Relaxed structures from a DFT study of the reaction O-SiH(NMe2)2* + H → O-SiH(NMe2)* + HNMe2 (ligand's removal by a hydrogen atom; following O-H* + SiH(NMe2)3 → O-SiH(NMe2)2* + HNMe2; the grafted Si is bonded to one O of the surface) on α-cristobalite SiO2(101) with 4.9 single silanols per nm²

They can include metastable forms and reference structures, such as a clean host or a free molecule. Learned potentials proposed many of the starting structures, and made any amorphous part.

A slab (C2H22NO64Si33, net moment 1 μB), relaxed in r2SCAN+rVV10 with the first 40 atoms held:
122
Lattice="12.8567 0 0 -2.0524 12.6918 0 0 0 27.5" pbc="T T F"
H 7.08 2.814 6
H 3.353 5.987 6
H -0.375 9.16 6
H 8.755 12.333 6
H 1.73 0.184 6.474
H 10.859 3.357 6.474
H 7.132 6.53 6.474
H 3.405 9.703 6.474
O 5.86 1.102 7.332
O 2.133 4.275 7.332
O 11.262 7.448 7.332
O 7.535 10.621 7.332
Si 6.589 2.542 7.355
Si 2.862 5.715 7.355
Si -0.866 8.888 7.355
Si 8.264 12.061 7.355
Si 2.254 0.295 7.843
O 9.267 0.518 7.773
Si 11.383 3.467 7.843
O 5.539 3.691 7.773
Si 7.656 6.64 7.843
O 1.812 6.864 7.773
Si 3.929 9.813 7.843
O 10.941 10.037 7.773
O 0 2.816 7.898
O 9.129 5.989 7.898
O 5.402 9.162 7.898
O 1.675 12.335 7.898
Si 5.232 0.017 8.345
O 2.383 1.84 8.29
Si 1.505 3.19 8.345
O 11.512 5.013 8.29
Si 10.634 6.363 8.345
O 7.785 8.186 8.29
Si 6.907 9.536 8.345
O 4.058 11.358 8.29
O 7.806 2.577 8.414
O 4.078 5.75 8.414
O 0.351 8.923 8.414
O 9.481 12.096 8.414
Si 9.107 1.721 8.848
Si 10.774 11.238 8.849
O 10.407 2.678 8.863
Si 5.376 4.888 8.852
O 6.678 5.846 8.865
Si 1.653 8.069 8.864
O 2.956 9.02 8.861
O -0.774 12.187 8.866
O 5.284 0.642 9.829
O 1.528 3.831 9.824
O 10.665 7.006 9.822
O 6.904 10.168 9.831
O 8.931 1.15 10.347
O 5.18 4.273 10.335
O 10.51 10.671 10.337
O 1.486 7.554 10.392
O 0.07 2.164 11.236
O 9.16 5.366 11.215
O 1.751 11.654 11.199
Si 4.588 0.376 11.256
Si 0.861 3.578 11.265
Si 9.975 6.765 11.253
O 5.462 8.531 11.298
Si 6.253 9.944 11.287
O 3.561 1.589 11.552
O -0.147 4.792 11.605
O 8.97 7.984 11.58
O 5.253 11.162 11.637
Si 9.4 1.392 11.878
Si 5.641 4.487 11.872
Si 1.916 7.756 11.948
Si 11.03 10.862 11.856
O -0.357 10.225 11.985
O 7.125 3.907 12.133
O 10.859 0.767 12.157
O 9.53 2.962 12.233
O 5.731 6.059 12.205
O 3.387 7.16 12.233
O -1.686 12.424 12.25
O 5.717 0.39 12.419
Si 12.414 1.122 12.375
O 2.025 3.577 12.39
Si 8.665 4.319 12.355
O 11.124 6.758 12.393
Si 4.959 7.459 12.414
O 1.989 9.309 12.401
O 7.431 9.967 12.394
Si 1.141 10.69 12.364
Si 3.336 2.684 12.724
Si -0.399 5.913 12.748
Si 8.74 9.09 12.743
O 8.321 0.651 12.821
O 4.605 3.685 12.828
O 10.014 10.079 12.846
Si 5.04 12.3 12.77
O 0.853 6.928 12.85
O 1.167 11.536 13.741
O -0.194 1.803 13.838
O 8.89 5.01 13.817
O 5.289 8.027 13.901
H 3.149 0.927 14.063
O 3.01 1.888 14.109
H 6.225 8.08 14.144
O 8.387 8.336 14.145
H 0.72 1.774 14.153
H 9.795 4.963 14.156
O -0.746 5.181 14.164
O 4.913 11.633 14.233
H -0.388 4.297 14.302
H 8.74 7.447 14.27
H 1.807 11.354 14.511
Si 4.185 10.503 15.167
H 5.44 0.575 15.605
N 2.759 11.27 15.845
H 5.157 10.124 16.236
C 2.839 12.655 16.321
H 3.885 0.378 16.424
H 1.952 9.397 16.362
C 1.976 10.42 16.745
H 0.947 10.786 16.801
H 5.39 0.027 17.296
H 2.393 10.404 17.759

A slab (C2H22NO64Si33, net moment 1 μB), relaxed in r2SCAN+rVV10 with the first 40 atoms held:
122
Lattice="12.8567 0 0 -2.0524 12.6918 0 0 0 27.5" pbc="T T F"
H 7.08 2.814 6
H 3.353 5.987 6
H -0.375 9.16 6
H 8.755 12.333 6
H 1.73 0.184 6.474
H 10.859 3.357 6.474
H 7.132 6.53 6.474
H 3.405 9.703 6.474
O 5.86 1.102 7.332
O 2.133 4.275 7.332
O 11.262 7.448 7.332
O 7.535 10.621 7.332
Si 6.589 2.542 7.355
Si 2.862 5.715 7.355
Si -0.866 8.888 7.355
Si 8.264 12.061 7.355
Si 2.254 0.295 7.843
O 9.267 0.518 7.773
Si 11.383 3.467 7.843
O 5.539 3.691 7.773
Si 7.656 6.64 7.843
O 1.812 6.864 7.773
Si 3.929 9.813 7.843
O 10.941 10.037 7.773
O 0 2.816 7.898
O 9.129 5.989 7.898
O 5.402 9.162 7.898
O 1.675 12.335 7.898
Si 5.232 0.017 8.345
O 2.383 1.84 8.29
Si 1.505 3.19 8.345
O 11.512 5.013 8.29
Si 10.634 6.363 8.345
O 7.785 8.186 8.29
Si 6.907 9.536 8.345
O 4.058 11.358 8.29
O 7.806 2.577 8.414
O 4.078 5.75 8.414
O 0.351 8.923 8.414
O 9.481 12.096 8.414
Si 9.099 1.717 8.855
O 10.407 2.667 8.866
Si 5.38 4.895 8.857
O 6.68 5.853 8.865
Si 1.654 8.069 8.862
O 2.959 9.02 8.862
Si 10.77 11.236 8.855
O -0.775 12.182 8.865
O 5.286 0.618 9.845
O 1.47 3.79 9.842
O 10.677 7.01 9.817
O 7.003 10.2 9.797
O 8.834 1.152 10.344
O 10.487 10.667 10.342
O 5.2 4.39 10.386
O 1.525 7.548 10.394
O 9.313 5.267 11.228
O 5.486 8.536 11.168
Si 6.279 9.962 11.189
O 1.633 11.764 11.236
Si 4.6 0.409 11.291
Si 0.89 3.591 11.342
Si 10.029 6.72 11.257
O 0.12 2.171 11.453
O 5.232 11.141 11.452
O 3.708 1.702 11.619
O 8.936 7.886 11.56
O -0.1 4.827 11.684
Si 9.363 1.291 11.87
Si 5.694 4.576 11.92
Si 1.906 7.822 11.948
Si 10.993 10.834 11.871
O 10.833 0.651 11.959
O -0.393 10.189 11.979
O 7.178 4.014 12.138
O 9.472 2.84 12.315
O 5.773 6.164 12.332
O 3.411 7.284 12.303
Si 4.973 7.539 12.314
O 1.995 9.386 12.335
O 7.406 9.944 12.345
O -1.736 12.376 12.318
O 2.134 3.672 12.367
Si 8.747 4.276 12.391
O 11.169 6.809 12.391
Si 1.083 10.726 12.359
O 5.726 0.268 12.459
Si 12.322 1.066 12.457
Si 8.702 9.028 12.675
Si 5.035 12.143 12.711
O 8.334 0.467 12.828
Si 3.417 2.785 12.791
Si -0.365 5.962 12.817
O 9.981 9.984 12.836
O 4.681 3.805 12.899
O 0.887 6.997 12.878
O 8.983 5.006 13.83
O 5.503 8.358 13.775
O 1.163 11.395 13.825
H 6.513 8.22 13.919
O 12.204 1.577 13.975
O 8.154 8.25 14.035
O 4.922 11.164 14.012
H 0.992 12.339 13.952
O 3.16 1.938 14.15
H 9.881 4.946 14.197
H 8.542 7.383 14.231
O -0.751 5.335 14.259
H 0.033 2.134 14.401
H -0.128 4.695 14.672
H 2.538 2.347 14.792
Si 5.033 9.756 14.792
H 3.9 7.18 15.316
H 2.211 7.684 15.398
N 3.588 9.271 15.472
H 6.26 9.794 15.599
C 3.217 7.893 15.775
H 1.701 10.084 15.911
H 3.003 11.259 15.878
C 2.747 10.242 16.173
H 3.22 7.717 16.856
H 2.865 10.14 17.257

A slab (C2H22NO64Si33, net moment 1 μB), relaxed in r2SCAN+rVV10 with the first 40 atoms held:
122
Lattice="12.8567 0 0 -2.0524 12.6918 0 0 0 27.5" pbc="T T F"
H 7.08 2.814 6
H 3.353 5.987 6
H -0.375 9.16 6
H 8.755 12.333 6
H 1.73 0.184 6.474
H 10.859 3.357 6.474
H 7.132 6.53 6.474
H 3.405 9.703 6.474
O 5.86 1.102 7.332
O 2.133 4.275 7.332
O 11.262 7.448 7.332
O 7.535 10.621 7.332
Si 6.589 2.542 7.355
Si 2.862 5.715 7.355
Si -0.866 8.888 7.355
Si 8.264 12.061 7.355
Si 2.254 0.295 7.843
O 9.267 0.518 7.773
Si 11.383 3.467 7.843
O 5.539 3.691 7.773
Si 7.656 6.64 7.843
O 1.812 6.864 7.773
Si 3.929 9.813 7.843
O 10.941 10.037 7.773
O 0 2.816 7.898
O 9.129 5.989 7.898
O 5.402 9.162 7.898
O 1.675 12.335 7.898
Si 5.232 0.017 8.345
O 2.383 1.84 8.29
Si 1.505 3.19 8.345
O 11.512 5.013 8.29
Si 10.634 6.363 8.345
O 7.785 8.186 8.29
Si 6.907 9.536 8.345
O 4.058 11.358 8.29
O 7.806 2.577 8.414
O 4.078 5.75 8.414
O 0.351 8.923 8.414
O 9.481 12.096 8.414
Si 9.105 1.717 8.859
O 10.407 2.673 8.864
Si 5.378 4.895 8.856
O 6.68 5.85 8.864
Si 1.653 8.067 8.861
O 2.957 9.021 8.862
Si 10.77 11.236 8.851
O -0.775 12.182 8.866
O 5.264 0.622 9.847
O 1.508 3.817 9.832
O 10.653 7.002 9.823
O 6.98 10.198 9.8
O 10.483 10.66 10.334
O 8.902 1.156 10.364
O 5.181 4.383 10.38
O 1.51 7.532 10.388
O 9.197 5.325 11.242
O 5.425 8.575 11.189
Si 6.24 9.99 11.193
O 1.653 11.73 11.248
Si 4.573 0.406 11.29
O 0.047 2.167 11.275
Si 0.838 3.584 11.281
Si 9.969 6.75 11.255
O 5.217 11.201 11.436
O 3.638 1.68 11.609
O -0.164 4.811 11.61
O 8.922 7.955 11.551
Si 9.349 1.349 11.912
Si 5.628 4.59 11.923
Si 1.875 7.788 11.948
Si 10.969 10.847 11.865
O -0.424 10.188 12.007
O 10.824 0.755 12.163
O 7.097 4.001 12.188
O 9.428 2.909 12.318
O 5.735 6.178 12.32
O 3.374 7.254 12.324
Si 4.933 7.557 12.329
O 1.957 9.352 12.343
O -1.734 12.404 12.26
Si 12.378 1.115 12.403
O 2.003 3.605 12.404
Si 8.66 4.323 12.41
O 11.118 6.795 12.391
O 7.364 9.982 12.354
Si 1.065 10.703 12.355
O 5.695 0.313 12.467
Si 8.668 9.076 12.686
Si 5.01 12.185 12.707
O 8.297 0.524 12.84
Si 3.34 2.771 12.773
Si -0.419 5.93 12.76
O 9.94 10.05 12.847
O 4.567 3.832 12.871
O 0.843 6.946 12.859
O 5.48 8.364 13.794
O 1.133 11.518 13.768
O -0.252 1.771 13.875
O 8.895 5.044 13.855
H 6.5 8.217 13.935
O 8.117 8.288 14.041
O 4.888 11.199 14.002
H 0.648 1.723 14.229
O 3.034 2.024 14.183
H 9.802 5.019 14.198
O -0.775 5.216 14.178
H 3.346 1.112 14.266
H 8.532 7.437 14.263
H -0.383 4.353 14.361
H 0.555 11.193 14.476
Si 5.038 9.788 14.778
H 3.924 7.234 15.395
N 3.613 9.322 15.525
H 2.238 7.737 15.552
H 6.271 9.85 15.57
C 3.262 7.952 15.876
H 2.987 11.31 15.851
H 1.73 10.083 16.045
C 2.788 10.303 16.219
H 3.319 7.798 16.959
H 2.963 10.272 17.3

A slab (C2H22NO64Si33, net moment 1 μB), relaxed in r2SCAN+rVV10 with the first 40 atoms held:
122
Lattice="12.8567 0 0 -2.0524 12.6918 0 0 0 27.5" pbc="T T F"
H 7.08 2.814 6
H 3.353 5.987 6
H -0.375 9.16 6
H 8.755 12.333 6
H 1.73 0.184 6.474
H 10.859 3.357 6.474
H 7.132 6.53 6.474
H 3.405 9.703 6.474
O 5.86 1.102 7.332
O 2.133 4.275 7.332
O 11.262 7.448 7.332
O 7.535 10.621 7.332
Si 6.589 2.542 7.355
Si 2.862 5.715 7.355
Si -0.866 8.888 7.355
Si 8.264 12.061 7.355
Si 2.254 0.295 7.843
O 9.267 0.518 7.773
Si 11.383 3.467 7.843
O 5.539 3.691 7.773
Si 7.656 6.64 7.843
O 1.812 6.864 7.773
Si 3.929 9.813 7.843
O 10.941 10.037 7.773
O 0 2.816 7.898
O 9.129 5.989 7.898
O 5.402 9.162 7.898
O 1.675 12.335 7.898
Si 5.232 0.017 8.345
O 2.383 1.84 8.29
Si 1.505 3.19 8.345
O 11.512 5.013 8.29
Si 10.634 6.363 8.345
O 7.785 8.186 8.29
Si 6.907 9.536 8.345
O 4.058 11.358 8.29
O 7.806 2.577 8.414
O 4.078 5.75 8.414
O 0.351 8.923 8.414
O 9.481 12.096 8.414
Si 9.106 1.722 8.85
Si 5.372 4.888 8.849
O 10.408 2.677 8.864
O 6.68 5.84 8.867
Si 1.653 8.069 8.858
O 2.957 9.021 8.862
Si 10.776 11.238 8.85
O -0.774 12.188 8.865
O 5.296 0.65 9.824
O 1.532 3.83 9.824
O 10.672 6.971 9.839
O 6.917 10.162 9.833
O 5.124 4.283 10.325
O 10.534 10.674 10.344
O 8.922 1.165 10.355
O 1.484 7.54 10.376
O 0.095 2.148 11.231
O 1.785 11.634 11.174
Si 4.612 0.36 11.25
Si 0.883 3.565 11.272
O 9.189 5.344 11.278
Si 10.027 6.733 11.295
O 5.548 8.464 11.296
Si 6.295 9.9 11.296
O 3.575 1.554 11.569
O -0.126 4.77 11.634
O 9.029 7.957 11.622
O 5.264 11.091 11.658
Si 5.636 4.445 11.849
Si 9.404 1.364 11.887
Si 1.954 7.737 11.917
Si 11.069 10.86 11.86
O 7.115 3.81 11.989
O -0.316 10.225 11.986
O 10.874 0.751 12.122
O 5.767 6.002 12.241
O 3.425 7.117 12.156
O 9.503 2.921 12.317
Si 8.62 4.274 12.343
Si 1.197 10.665 12.343
O -1.659 12.421 12.263
O 5.753 0.365 12.402
Si 12.424 1.112 12.367
O 2.053 3.549 12.388
O 11.177 6.711 12.428
Si 4.989 7.41 12.401
O 2.052 9.291 12.365
O 7.479 9.946 12.395
Si 3.352 2.651 12.738
O 8.352 0.578 12.827
O 4.631 3.643 12.834
Si -0.326 5.89 12.793
O 0.9 6.941 12.844
Si 8.791 9.079 12.765
Si 5.052 12.246 12.767
O 10.06 10.076 12.855
O 1.266 11.493 13.731
O -0.235 1.804 13.831
O 8.73 5.022 13.791
O 5.224 8.003 13.893
H 3.174 0.906 14.094
O 3.027 1.865 14.128
H 0.672 1.827 14.164
O -0.457 5.191 14.246
H 6.138 8.159 14.165
O 8.445 8.356 14.183
O 4.885 11.553 14.217
H -0.588 4.237 14.26
H 8.823 7.48 14.321
H 1.912 11.249 14.472
H 8.6 4.491 14.58
H 3.505 9.082 15.003
H 1.794 9.051 15.458
Si 4.322 11.681 15.74
C 2.785 9.411 15.751
N 2.77 10.882 15.837
H 0.823 11.028 16.61
H 5.324 11.02 16.628
H 3.045 8.958 16.715
C 1.834 11.358 16.862
H 1.84 12.448 16.897
H 2.081 10.971 17.858
